Relaxed surfaces of SiC (P63mc)

Miller indices refer to the conventional cell with roughly a = 3.1 Å, c = 5.0 Å. A slab's termination, or an adsorbate's site, needn't be the most stable one. Unless it was free, the lattice is the bulk crystal's, which may come from another functional.

A (10-10) slab with O added as an adsorbate (12 C, 1 O and 12 Si atoms), relaxed in r2SCAN with the first 12 atoms held:
25
Lattice="3.0754 5.0481 0 -3.0754 5.0481 0 0 0 19.9345" pbc="T T F"
C -1.538 6.912 5.706
C 1.538 6.912 5.706
Si -1.538 5.192 5.862
Si 1.538 5.192 5.862
Si 0 2.508 6.42
Si 0 7.556 6.42
C 0 4.393 6.454
C 0 9.442 6.454
Si 0 0.04 8.302
C 0 1.93 8.286
Si 0 5.088 8.302
C 0 6.978 8.286
Si -1.538 2.557 9.139
Si 1.538 2.557 9.139
C -1.532 4.451 9.153
C 1.532 4.451 9.153
Si -1.563 5.044 10.996
Si 1.564 5.045 10.996
C -1.536 6.924 10.967
C 1.536 6.924 10.967
Si 0 7.719 11.574
Si 0 2.591 11.651
C 0 4.396 11.709
C 0.001 9.442 11.743
O 0.001 3.563 12.988

A (10-10) slab with O added as an adsorbate (12 C, 1 O and 12 Si atoms), relaxed in r2SCAN with the first 12 atoms held:
25
Lattice="3.0754 5.0481 0 -3.0754 5.0481 0 0 0 19.9345" pbc="T T F"
C -1.538 6.912 5.706
C 1.538 6.912 5.706
Si -1.538 5.192 5.862
Si 1.538 5.192 5.862
Si 0 2.508 6.42
Si 0 7.556 6.42
C 0 4.393 6.454
C 0 9.442 6.454
Si 0 0.04 8.302
C 0 1.93 8.286
Si 0 5.088 8.302
C 0 6.978 8.286
C -1.537 4.365 8.968
Si 1.537 2.549 9.137
Si -1.519 2.528 9.157
C 1.514 4.468 9.181
C -1.505 7.085 10.917
Si 1.495 5.135 11.026
C 1.611 7.023 11.018
Si 0.051 7.837 11.48
C -0.03 9.526 11.734
Si 0.093 2.655 11.915
C -0.071 4.536 11.956
Si -1.705 5.558 12.021
O 0.635 1.632 13.138

A (10-10) slab with S added as an adsorbate (12 C, 1 S and 12 Si atoms), relaxed in r2SCAN with the first 12 atoms held:
25
Lattice="3.0754 5.0481 0 -3.0754 5.0481 0 0 0 19.9345" pbc="T T F"
C -1.538 6.912 5.706
C 1.538 6.912 5.706
Si -1.538 5.192 5.862
Si 1.538 5.192 5.862
Si 0 2.508 6.42
Si 0 7.556 6.42
C 0 4.393 6.454
C 0 9.442 6.454
Si 0 0.04 8.302
C 0 1.93 8.286
Si 0 5.088 8.302
C 0 6.978 8.286
Si -1.537 2.556 9.141
Si 1.536 2.556 9.141
C -1.528 4.45 9.153
C 1.528 4.45 9.153
Si -1.558 5.054 10.988
Si 1.556 5.054 10.988
C -1.537 6.933 10.964
C 1.536 6.933 10.964
Si -0.001 7.732 11.572
Si -0.001 2.568 11.718
C -0.001 4.405 11.736
C -0.001 9.455 11.724
S -0.001 3.681 13.477

A (10-10) slab with S added as an adsorbate (12 C, 1 S and 12 Si atoms, net moment 2 μB), relaxed in r2SCAN with the first 12 atoms held:
25
Lattice="3.0754 5.0481 0 -3.0754 5.0481 0 0 0 19.9345" pbc="T T F"
C -1.538 6.912 5.706
C 1.538 6.912 5.706
Si -1.538 5.192 5.862
Si 1.538 5.192 5.862
Si 0 2.508 6.42
Si 0 7.556 6.42
C 0 4.393 6.454
C 0 9.442 6.454
Si 0 0.04 8.302
C 0 1.93 8.286
Si 0 5.088 8.302
C 0 6.978 8.286
Si 1.538 2.554 9.111
C -1.537 4.423 9.145
Si -1.538 2.534 9.213
C 1.537 4.461 9.15
C -1.538 6.939 10.811
Si -1.538 5.074 10.945
Si 1.538 5.088 10.988
C 1.538 6.944 11.163
C -0.001 4.359 11.641
C 0.001 9.406 11.64
Si 0.143 2.543 11.863
Si -0.143 7.591 11.864
S -1.539 7.269 13.61

A (10-10) slab (12 C and 12 Si atoms), relaxed in HSE06+D4 with the first 12 atoms held:
24
Lattice="3.0754 5.0481 0 -3.0754 5.0481 0 0 0 19.9345" pbc="T T F"
C -1.538 6.912 5.706
C 1.538 6.912 5.706
Si -1.538 5.192 5.862
Si 1.538 5.192 5.862
Si 0 2.508 6.42
Si 0 7.556 6.42
C 0 4.393 6.454
C 0 9.442 6.454
Si 0 0.04 8.302
C 0 1.93 8.286
Si 0 5.088 8.302
C 0 6.978 8.286
Si -1.538 2.563 9.119
Si 1.538 2.563 9.119
C -1.538 4.453 9.132
C 1.538 4.453 9.132
Si -1.538 5.027 10.984
Si 1.538 5.027 10.984
C -1.538 6.914 10.956
C 1.538 6.914 10.956
Si 0 2.671 11.522
Si 0 7.72 11.522
C 0 4.384 11.696
C 0 9.432 11.696

A (10-10) slab with O added as an adsorbate (12 C, 1 O and 12 Si atoms), relaxed in HSE06+D4 with the first 12 atoms held:
25
Lattice="3.0754 5.0481 0 -3.0754 5.0481 0 0 0 19.9345" pbc="T T F"
C -1.538 6.912 5.706
C 1.538 6.912 5.706
Si -1.538 5.192 5.862
Si 1.538 5.192 5.862
Si 0 2.508 6.42
Si 0 7.556 6.42
C 0 4.393 6.454
C 0 9.442 6.454
Si 0 0.04 8.302
C 0 1.93 8.286
Si 0 5.088 8.302
C 0 6.978 8.286
Si -1.537 2.556 9.126
Si 1.537 2.556 9.126
C -1.532 4.449 9.136
C 1.532 4.449 9.136
C -1.535 6.917 10.943
C 1.535 6.917 10.943
Si -1.563 5.038 10.965
Si 1.562 5.038 10.965
Si 0 7.719 11.527
Si 0 2.587 11.61
C 0 4.388 11.677
C 0 9.436 11.708
O 0.006 3.569 12.935

A (10-10) slab with S added as an adsorbate (12 C, 1 S and 12 Si atoms), relaxed in HSE06+D4 with the first 12 atoms held:
25
Lattice="3.0754 5.0481 0 -3.0754 5.0481 0 0 0 19.9345" pbc="T T F"
C -1.538 6.912 5.706
C 1.538 6.912 5.706
Si -1.538 5.192 5.862
Si 1.538 5.192 5.862
Si 0 2.508 6.42
Si 0 7.556 6.42
C 0 4.393 6.454
C 0 9.442 6.454
Si 0 0.04 8.302
C 0 1.93 8.286
Si 0 5.088 8.302
C 0 6.978 8.286
Si -1.536 2.556 9.128
Si 1.536 2.556 9.127
C -1.528 4.448 9.136
C 1.528 4.448 9.136
C -1.535 6.929 10.94
C 1.535 6.929 10.941
Si -1.556 5.05 10.957
Si 1.556 5.051 10.958
Si 0 7.736 11.525
Si 0 2.567 11.676
C 0 4.404 11.703
C 0 9.454 11.691
S 0.005 3.685 13.425
